Relaxed crystal structures

Bi4InSe7 (P-3m1), relaxed in rev-vdW-DF2:
{"group": "P-3m1", "cell": {"a": 4.189, "c": 22.435}, "sites": [["Bi", "2d", "1/3", "2/3", 0.1614], ["Bi", "2d", "1/3", "2/3", 0.4141], ["In", "1a", 0, 0, 0], ["Se", "1b", 0, 0, 0.5], ["Se", "2c", 0, 0, 0.2302], ["Se", "2d", "1/3", "2/3", 0.6559], ["Se", "2d", "1/3", "2/3", 0.9273]]}

InBi (P4/nmm), relaxed in rev-vdW-DF2:
{"group": "P4/nmm", "origin": 1, "cell": {"a": 4.936, "c": 4.994}, "sites": [["In", "2a", 0, 0, 0], ["Bi", "2c", 0, 0.5, 0.3927]]}

Hf3BiSe (P4/nmm), relaxed in rev-vdW-DF2:
{"group": "P4/nmm", "origin": 1, "cell": {"a": 3.651, "c": 17.185}, "sites": [["Se", "2c", 0, 0.5, 0.0655], ["Hf", "2c", 0, 0.5, 0.8775], ["Hf", "2c", 0, 0.5, 0.2287], ["Hf", "2c", 0, 0.5, 0.6816], ["Bi", "2c", 0, 0.5, 0.4141]]}

BiSc4Se3 (P4/nmm), relaxed in rev-vdW-DF2:
{"group": "P4/nmm", "origin": 1, "cell": {"a": 3.939, "c": 22.512}, "sites": [["Sc", "2c", 0, 0.5, 0.0604], ["Se", "2c", 0, 0.5, 0.9403], ["Se", "2c", 0, 0.5, 0.1812], ["Sc", "2c", 0, 0.5, 0.8206], ["Sc", "2c", 0, 0.5, 0.3031], ["Se", "2c", 0, 0.5, 0.7015], ["Sc", "2c", 0, 0.5, 0.5842], ["Bi", "2c", 0, 0.5, 0.44]]}

BiSn5Se6 (P21/m), relaxed in rev-vdW-DF2:
{"group": "P2_1/m", "cell": {"a": 11.918, "b": 12.483, "c": 4.385, "beta": 89.9}, "sites": [["Bi", "2e", 0.1224, 0.25, 0.0766], ["Sn", "4f", 0.1225, 0.5855, 0.0878], ["Sn", "2e", 0.6194, 0.25, 0.407], ["Sn", "4f", 0.6181, 0.5828, 0.4077], ["Se", "2e", 0.8565, 0.25, 0.4626], ["Se", "4f", 0.8554, 0.5865, 0.4599], ["Se", "2e", 0.3623, 0.25, 0.0326], ["Se", "4f", 0.3554, 0.5837, 0.0333]]}

BiSn5Se6 (P21/m), relaxed in optB86b-vdW:
{"group": "P2_1/m", "cell": {"a": 11.879, "b": 12.459, "c": 4.373, "beta": 89.97}, "sites": [["Bi", "2e", 0.122, 0.25, 0.0713], ["Sn", "4f", 0.1221, 0.5854, 0.082], ["Sn", "2e", 0.619, 0.25, 0.4115], ["Sn", "4f", 0.6176, 0.5829, 0.412], ["Se", "2e", 0.8567, 0.25, 0.4662], ["Se", "4f", 0.8555, 0.5863, 0.4633], ["Se", "2e", 0.3626, 0.25, 0.0304], ["Se", "4f", 0.3556, 0.5837, 0.0308]]}

LaBi2Se (Cmcm), relaxed in rev-vdW-DF2:
{"group": "Cmcm", "cell": {"a": 4.334, "b": 27.393, "c": 4.242}, "sites": [["La", "4c", 0, 0.185, 0.25], ["Bi", "4c", 0, 0.9125, 0.25], ["Bi", "4c", 0, 0.5538, 0.25], ["Se", "4c", 0, 0.2958, 0.25]]}

LaSb2Se (Cmcm), relaxed in rev-vdW-DF2:
{"group": "Cmcm", "cell": {"a": 4.221, "b": 26.778, "c": 4.147}, "sites": [["La", "4c", 0, 0.1809, 0.25], ["Sb", "4c", 0, 0.9167, 0.25], ["Sb", "4c", 0, 0.5536, 0.25], ["Se", "4c", 0, 0.2956, 0.25]]}

La3In2Se5 (Cmmm), relaxed in rev-vdW-DF2:
{"group": "Cmmm", "cell": {"a": 4.237, "b": 31.539, "c": 4.311}, "sites": [["La", "2a", 0, 0, 0], ["Se", "2c", 0.5, 0, 0.5], ["Se", "4i", 0, 0.0972, 0], ["La", "4j", 0, 0.3998, 0.5], ["Se", "4j", 0, 0.3093, 0.5], ["In", "4i", 0, 0.2092, 0]]}

BiGe5Se6 (P21/m), relaxed in rev-vdW-DF2:
{"group": "P2_1/m", "cell": {"a": 11.3, "b": 11.625, "c": 4.402, "beta": 89.73}, "sites": [["Bi", "2e", 0.1056, 0.25, 0.0871], ["Ge", "4f", 0.1315, 0.5859, 0.1188], ["Ge", "2e", 0.6172, 0.25, 0.3726], ["Ge", "4f", 0.6218, 0.5834, 0.3795], ["Se", "2e", 0.8474, 0.25, 0.4789], ["Se", "4f", 0.8538, 0.5775, 0.4605], ["Se", "2e", 0.3596, 0.25, 0.0138], ["Se", "4f", 0.3586, 0.5836, 0.0219]]}

BiSn5Se6 (C2/m), relaxed in rev-vdW-DF2:
{"group": "C2/m", "cell": {"a": 7.333, "b": 12.995, "c": 7.419, "beta": 110.3}, "sites": [["Bi", "2b", 0, 0.5, 0], ["Sn", "4g", 0, 0.1672, 0], ["Sn", "2c", 0, 0, 0.5], ["Sn", "4h", 0, 0.6656, 0.5], ["Se", "4i", 0.2529, 0, 0.2531], ["Se", "8j", 0.2478, 0.3342, 0.2482]]}

BiSn5Se6 (P-1), relaxed in rev-vdW-DF2:
{"group": "P-1", "cell": {"a": 11.868, "b": 12.439, "c": 4.433, "alpha": 90.07, "beta": 89.58, "gamma": 89.85}, "sites": [["Bi", "2i", 0.1211, 0.9192, 0.0828], ["Sn", "2i", 0.123, 0.2543, 0.0988], ["Sn", "2i", 0.1221, 0.5831, 0.1011], ["Se", "2i", 0.1437, 0.0805, 0.546], ["Se", "2i", 0.1438, 0.4173, 0.5472], ["Se", "2i", 0.143, 0.7539, 0.5496], ["Se", "2i", 0.3567, 0.2502, 0.0372], ["Se", "2i", 0.3555, 0.5838, 0.0383], ["Se", "2i", 0.3632, 0.9184, 0.0353], ["Sn", "2i", 0.3827, 0.084, 0.6002], ["Sn", "2i", 0.3797, 0.4167, 0.6045], ["Sn", "2i", 0.3803, 0.7503, 0.6024]]}

BiSn5Se6 (P21/m), relaxed in rev-vdW-DF2:
{"group": "P2_1/m", "cell": {"a": 11.882, "b": 4.143, "c": 13.309, "beta": 89.68}, "sites": [["Bi", "2e", 0.1211, 0.25, 0.0272], ["Sn", "2e", 0.1212, 0.25, 0.3686], ["Sn", "2e", 0.1236, 0.25, 0.6974], ["Se", "2e", 0.1405, 0.75, 0.1799], ["Se", "2e", 0.1444, 0.75, 0.5158], ["Se", "2e", 0.1466, 0.75, 0.8509], ["Se", "2e", 0.3643, 0.25, 0.0122], ["Se", "2e", 0.3545, 0.25, 0.3453], ["Se", "2e", 0.357, 0.25, 0.6789], ["Sn", "2e", 0.3771, 0.75, 0.2008], ["Sn", "2e", 0.3805, 0.75, 0.5348], ["Sn", "2e", 0.3854, 0.75, 0.8681]]}
